Relaxed surfaces of RuPt7 (Fm-3m)

Miller indices refer to the conventional cell with roughly a = 7.9 Å. A slab's termination, or an adsorbate's site, needn't be the most stable one. Unless it was free, the lattice is the bulk crystal's, which may come from another functional.

A (111) slab (42 Pt and 6 Ru atoms), relaxed in r2SCAN with the first 16 atoms held:
48
Lattice="5.5489 0 0 0 9.6434 0 0 0 25.7656" pbc="T T F"
Pt 0 0.032 11.748
Pt 2.774 0.032 11.748
Pt 1.387 2.443 11.748
Pt 4.162 2.443 11.748
Pt 0 4.854 11.748
Pt 2.774 4.854 11.748
Pt 1.387 7.265 11.748
Pt 4.162 7.265 11.748
Pt 1.387 0.847 14.017
Pt 4.162 0.847 14.017
Ru 0 3.258 14.017
Pt 2.774 3.258 14.017
Pt 1.387 5.668 14.017
Pt 4.162 5.668 14.017
Pt 0 8.079 14.017
Ru 2.774 8.079 14.017
Pt 1.398 0.825 7.198
Pt 4.151 0.825 7.198
Pt 0 3.23 7.188
Pt 2.774 3.209 7.211
Pt 1.376 5.647 7.198
Pt 4.173 5.647 7.198
Pt 0 8.031 7.211
Pt 2.774 8.051 7.188
Ru 2.774 1.635 9.435
Ru 0 6.456 9.435
Pt 0 1.638 9.492
Pt 1.386 4.049 9.494
Pt 4.163 4.049 9.494
Pt 2.774 6.46 9.492
Pt 1.388 8.871 9.494
Pt 4.161 8.871 9.494
Pt 0 1.672 16.272
Pt 2.774 1.663 16.287
Pt 1.388 4.077 16.279
Pt 4.161 4.077 16.279
Pt 0 6.485 16.287
Pt 2.774 6.494 16.272
Pt 1.386 8.898 16.279
Pt 4.162 8.898 16.279
Ru 0 0.065 18.487
Ru 2.774 4.887 18.487
Pt 2.774 0.073 18.568
Pt 1.388 2.48 18.57
Pt 4.161 2.48 18.57
Pt 0 4.895 18.568
Pt 1.386 7.302 18.57
Pt 4.162 7.302 18.57

A (331) slab (84 Pt and 12 Ru atoms, net moment 6 μB), relaxed in r2SCAN with the first 48 atoms held:
96
Lattice="5.5489 0 0 0 24.3029 0 0 0 27.9258" pbc="T T F"
Pt 1.387 0.969 11.712
Pt 4.162 0.969 11.712
Pt 0 7.045 11.712
Pt 2.774 7.045 11.712
Pt 1.387 13.121 11.712
Pt 4.162 13.121 11.712
Pt 0 19.197 11.712
Pt 2.774 19.197 11.712
Pt 1.387 4.809 12.612
Pt 4.162 4.809 12.612
Pt 0 10.884 12.612
Ru 2.774 10.884 12.612
Pt 1.387 16.96 12.612
Pt 4.162 16.96 12.612
Ru 0 23.036 12.612
Pt 2.774 23.036 12.612
Pt 0 2.572 13.513
Pt 2.774 2.572 13.513
Pt 1.387 8.648 13.513
Pt 4.162 8.648 13.513
Pt 0 14.724 13.513
Pt 2.774 14.724 13.513
Pt 1.387 20.8 13.513
Pt 4.162 20.8 13.513
Pt 1.387 0.336 14.413
Pt 4.162 0.336 14.413
Ru 0 6.412 14.413
Pt 2.774 6.412 14.413
Pt 1.387 12.487 14.413
Pt 4.162 12.487 14.413
Pt 0 18.563 14.413
Ru 2.774 18.563 14.413
Pt 1.387 4.175 15.313
Pt 4.162 4.175 15.313
Pt 0 10.251 15.313
Pt 2.774 10.251 15.313
Pt 1.387 16.327 15.313
Pt 4.162 16.327 15.313
Pt 0 22.402 15.313
Pt 2.774 22.402 15.313
Pt 0 1.939 16.214
Ru 2.774 1.939 16.214
Pt 1.387 8.015 16.214
Pt 4.162 8.015 16.214
Ru 0 14.09 16.214
Pt 2.774 14.09 16.214
Pt 1.387 20.166 16.214
Pt 4.162 20.166 16.214
Ru 0 24.138 7.483
Pt 2.774 24.14 7.46
Pt 1.378 21.906 8.138
Pt 4.171 21.906 8.138
Pt 1.388 1.586 9
Pt 4.161 1.586 9
Pt 0 19.719 8.993
Ru 2.774 19.777 9.069
Ru 0 7.677 9.222
Pt 2.774 7.682 9.198
Pt 1.387 5.428 9.858
Pt 4.162 5.428 9.858
Pt 1.385 17.533 9.905
Pt 4.164 17.533 9.905
Pt 0 23.605 10.018
Pt 2.774 23.601 10.009
Pt 0 3.238 10.647
Ru 2.774 3.244 10.649
Pt 1.385 9.371 10.815
Pt 4.163 9.371 10.815
Pt 2.774 15.324 10.807
Ru 0 15.367 10.848
Pt 1.387 21.375 10.838
Pt 4.162 21.375 10.838
Pt 1.395 11.904 17.08
Pt 4.154 11.904 17.08
Pt 0 17.988 17.133
Pt 2.774 17.988 17.085
Pt 1.4 23.933 17.103
Pt 4.149 23.933 17.103
Pt 0 5.773 17.221
Pt 2.774 5.764 17.279
Pt 0 9.698 17.905
Pt 1.397 3.572 18.048
Pt 4.152 3.572 18.048
Ru 2.774 9.683 17.97
Pt 1.374 15.771 17.998
Pt 4.175 15.771 17.998
Pt 0 1.317 18.737
Pt 2.774 1.33 18.7
Pt 1.394 7.426 18.928
Pt 4.155 7.426 18.928
Pt 0 13.61 18.882
Pt 2.774 13.618 18.94
Pt 1.398 11.443 19.771
Pt 4.151 11.443 19.771
Pt 0 9.201 20.464
Pt 2.774 9.197 20.462

A (211) slab (56 Pt and 8 Ru atoms, net moment 0.7 μB), relaxed in r2SCAN with the first 24 atoms held:
64
Lattice="5.5489 0 0 0 13.6149 0 0 0 28.0813" pbc="T T F"
Pt 0 0.023 12.032
Ru 2.774 0.023 12.032
Pt 0 6.83 12.032
Pt 2.774 6.83 12.032
Pt 1.387 2.296 12.835
Pt 4.162 2.296 12.835
Pt 1.387 9.103 12.835
Pt 4.162 9.103 12.835
Ru 0 4.569 13.639
Pt 2.774 4.569 13.639
Pt 0 11.376 13.639
Pt 2.774 11.376 13.639
Pt 1.387 0.034 14.442
Pt 4.162 0.034 14.442
Pt 1.387 6.842 14.442
Pt 4.162 6.842 14.442
Pt 0 2.307 15.246
Pt 2.774 2.307 15.246
Pt 0 9.115 15.246
Ru 2.774 9.115 15.246
Pt 1.387 4.58 16.05
Pt 4.162 4.58 16.05
Pt 1.387 11.388 16.05
Pt 4.162 11.388 16.05
Ru 0 0.159 7.44
Pt 2.774 0.174 7.438
Pt 1.377 2.421 8.026
Pt 4.172 2.421 8.026
Pt 0 4.633 8.801
Pt 2.774 11.418 8.844
Ru 2.774 4.598 8.896
Pt 0 11.435 8.879
Pt 1.389 6.859 9.585
Pt 4.16 6.859 9.585
Pt 1.381 0.041 9.713
Pt 4.168 0.041 9.713
Ru 0 9.095 10.278
Pt 2.774 9.093 10.25
Pt 0 2.333 10.445
Pt 2.774 2.308 10.445
Pt 1.386 4.579 11.238
Pt 4.162 4.579 11.238
Pt 1.393 11.306 11.239
Pt 4.156 11.306 11.239
Pt 2.774 0.025 16.842
Pt 2.774 6.913 16.845
Pt 0 6.927 16.858
Ru 0 13.604 16.907
Pt 1.385 2.267 17.618
Pt 4.164 2.267 17.618
Pt 1.4 9.128 17.795
Pt 4.149 9.128 17.795
Pt 0 4.535 18.36
Ru 2.774 4.533 18.415
Pt 0 11.38 18.496
Pt 2.774 11.357 18.506
Pt 1.403 6.74 19.21
Pt 4.146 6.74 19.21
Pt 1.376 13.569 19.288
Pt 4.173 13.569 19.288
Pt 2.774 2.169 20.024
Pt 0 2.161 20.053
Pt 1.4 4.415 20.659
Pt 4.149 4.415 20.659

A (311) slab (70 Pt and 10 Ru atoms), relaxed in r2SCAN with the first 24 atoms held:
80
Lattice="9.6434 0 0 -3.2576 10.6383 0 0 0 26.2557" pbc="T T F"
Ru 1.629 0.469 11.944
Pt 6.45 0.469 11.944
Pt 0.814 3.129 11.944
Pt 5.636 3.129 11.944
Ru 0 5.789 11.944
Pt 4.822 5.789 11.944
Pt -0.814 8.448 11.944
Pt 4.007 8.448 11.944
Pt 4.04 1.193 13.128
Pt 8.861 1.193 13.128
Pt 3.225 3.853 13.128
Pt 8.047 3.853 13.128
Pt 2.411 6.512 13.128
Pt 7.233 6.512 13.128
Pt 1.596 9.172 13.128
Pt 6.418 9.172 13.128
Pt 1.629 1.917 14.311
Ru 6.45 1.917 14.311
Pt 0.814 4.576 14.311
Pt 5.636 4.576 14.311
Pt 0 7.236 14.311
Ru 4.822 7.236 14.311
Pt -0.814 9.895 14.311
Pt 4.007 9.895 14.311
Pt 5.55 0.202 7.42
Pt 4.734 2.892 7.426
Pt 3.921 5.521 7.42
Pt 3.106 8.211 7.426
Pt 3.123 0.934 8.356
Pt 2.319 3.595 8.373
Pt 1.494 6.253 8.356
Pt 0.69 8.914 8.373
Pt 7.959 0.907 8.452
Pt 7.152 3.593 8.45
Pt 6.33 6.226 8.452
Pt 5.523 8.912 8.45
Pt 0.766 1.654 9.422
Pt -0.052 4.344 9.439
Pt -0.863 6.973 9.422
Pt -1.681 9.663 9.439
Ru 4.809 4.341 9.621
Ru 3.18 9.661 9.621
Pt 5.608 1.676 9.677
Pt 3.979 6.995 9.677
Pt 8.11 2.419 10.743
Pt 6.481 7.738 10.743
Pt 3.17 2.387 10.762
Pt 2.363 5.05 10.762
Pt 7.273 5.074 10.761
Pt 1.541 7.706 10.762
Pt 0.734 10.369 10.762
Pt 5.645 10.393 10.761
Pt 0.103 0.002 15.503
Pt -0.744 2.65 15.481
Pt 3.985 2.63 15.493
Pt -1.526 5.321 15.503
Pt 3.176 5.309 15.497
Pt 2.356 7.949 15.493
Pt -2.372 7.969 15.481
Pt 1.547 10.628 15.497
Pt 7.3 0.704 16.583
Pt 6.47 3.367 16.57
Pt 5.671 6.023 16.583
Pt 4.841 8.686 16.57
Ru 1.686 3.43 16.843
Ru 0.058 8.749 16.843
Pt 2.504 0.759 16.878
Pt 0.876 6.078 16.878
Pt 4.916 1.452 17.84
Pt 4.104 4.111 17.806
Pt 3.288 6.771 17.84
Pt 2.475 9.43 17.806
Pt 0.123 1.472 17.887
Pt -0.708 4.144 17.881
Pt -1.505 6.792 17.887
Pt -2.337 9.463 17.881
Pt 7.34 2.178 18.828
Ru 6.478 4.829 18.809
Pt 5.711 7.497 18.828
Ru 4.849 10.148 18.809
